Relaxed structures: In0.125Al0.375Ga0.5As/AlAs on AlAs(001)

Each layer is strained to the substrate's lattice, and an alloy is one quasirandom cell.

Bulk In0.125Al0.375Ga0.5As, strained in its (001) plane (6 Al, 16 As, 8 Ga and 2 In atoms), relaxed in r2SCAN+rVV10:
32
Lattice="8.0115 0 0 0 8.0115 0 0 0 11.5126" pbc="T T T"
In 0.001 0 0.719
In 4.005 0.001 0.717
Ga 0.003 4.002 0.72
Al 4.005 4.003 0.712
As 2.005 4.006 2.159
As 6.007 4.007 2.155
As 2.003 8.01 2.336
As 6.009 8.01 2.337
Ga 2.001 2.041 3.649
Ga 6.01 2.043 3.646
Al 6.009 5.971 3.647
Ga 2.001 5.969 3.654
As 0 2.018 5.062
As 4.006 2.016 5.061
As 4.007 5.995 5.062
As 8.009 5.993 5.063
Ga 0.003 0.001 6.477
Al 4.005 0 6.477
Ga 0.002 4.004 6.475
Ga 4.005 4.004 6.47
As 2.004 0.002 7.913
As 2.004 4.013 7.87
As 6.008 4.005 7.87
As 6.008 8.01 7.911
Ga 2 2.037 9.301
Al 6.01 2.029 9.299
Al 2.001 5.985 9.31
Al 6.01 5.98 9.304
As 4.007 2.096 10.703
As 8.01 2.094 10.707
As 4.007 5.912 10.705
As 8.01 5.914 10.709

A superlattice of the two layers (32 Al, 48 As, 12 Ga and 4 In atoms), relaxed in r2SCAN:
96
Lattice="8.0115 0 0 0 8.0115 0 0 0 34.2639" pbc="T T T"
In 4.007 0.001 0.749
In 8.011 0.001 0.75
Ga 0.001 4.005 0.759
Al 4.007 4.004 0.755
As 2.006 4.007 2.193
As 6.007 4.012 2.192
As 2.003 0.001 2.365
As 6.009 0.001 2.368
Ga 2.002 2.043 3.68
Ga 6.01 2.046 3.678
Ga 2.001 5.972 3.683
Al 6.009 5.975 3.679
As 0 2.02 5.09
As 4.006 2.018 5.09
As 4.007 5.998 5.09
As 8.009 5.994 5.09
Ga 0.003 0.002 6.5
Al 4.005 0.002 6.5
Ga 0.001 4.006 6.502
Ga 4.005 4.006 6.497
As 2.005 0.004 7.932
As 6.007 0 7.93
As 2.004 4.016 7.893
As 6.008 4.008 7.894
Ga 2 2.038 9.318
Al 6.009 2.029 9.316
Al 2.001 5.99 9.328
Al 6.01 5.984 9.321
As 4.008 2.095 10.717
As 8.009 2.091 10.72
As 4.006 5.916 10.718
As 8.01 5.918 10.721
In 0.001 0.001 12.247
In 4.006 0.002 12.244
Ga 0.002 4.003 12.237
Al 4.005 4.004 12.23
As 2.006 4.005 13.67
As 6.005 4.009 13.668
As 6.009 -0.001 13.864
As 2.004 8.01 13.861
Ga 2.001 2.047 15.167
Ga 6.01 2.05 15.163
Ga 2.001 5.963 15.169
Al 6.01 5.966 15.164
As -0.001 2.029 16.582
As 4.006 2.03 16.581
As 4.01 5.978 16.579
As 8.008 5.979 16.581
Al 0.002 4.005 18.013
Al 4.004 4.005 18.013
Al 0.001 8.009 17.962
Al 4.004 8.009 17.96
As 2.003 0 19.381
As 2.003 4.003 19.418
As 6.009 4.004 19.416
As 6.008 8.01 19.379
Al 2.003 1.994 20.81
Al 6.009 1.993 20.809
Al 2.003 6.015 20.809
Al 6.008 6.014 20.809
As 0 1.998 22.221
As 4.006 1.998 22.221
As 0 6.01 22.22
As 4.006 6.01 22.22
Al 0 4.004 23.631
Al 4.006 4.004 23.631
Al 0 8.009 23.631
Al 4.006 8.009 23.631
As 2.003 4.004 25.047
As 6.009 4.004 25.047
As 2.003 8.01 25.038
As 6.009 8.01 25.038
Al 2.003 1.994 26.454
Al 6.009 1.994 26.454
Al 2.003 6.014 26.454
Al 6.009 6.014 26.454
As 0 1.988 27.865
As 4.006 1.987 27.865
As 0 6.021 27.865
As 4.006 6.021 27.865
Al 0 4.005 29.249
Al 4.006 4.005 29.249
Al 0 8.01 29.302
Al 4.006 8.01 29.304
As 2.003 4.005 30.647
As 6.008 4.005 30.647
As 6.01 -0.001 30.728
As 2.001 8.01 30.728
Al 2.003 2.039 32.099
Al 6.008 2.039 32.099
Al 2.003 5.971 32.1
Al 6.009 5.971 32.099
As 0 2.1 33.496
As 4.005 2.104 33.495
As 0 5.911 33.497
As 4.006 5.907 33.497
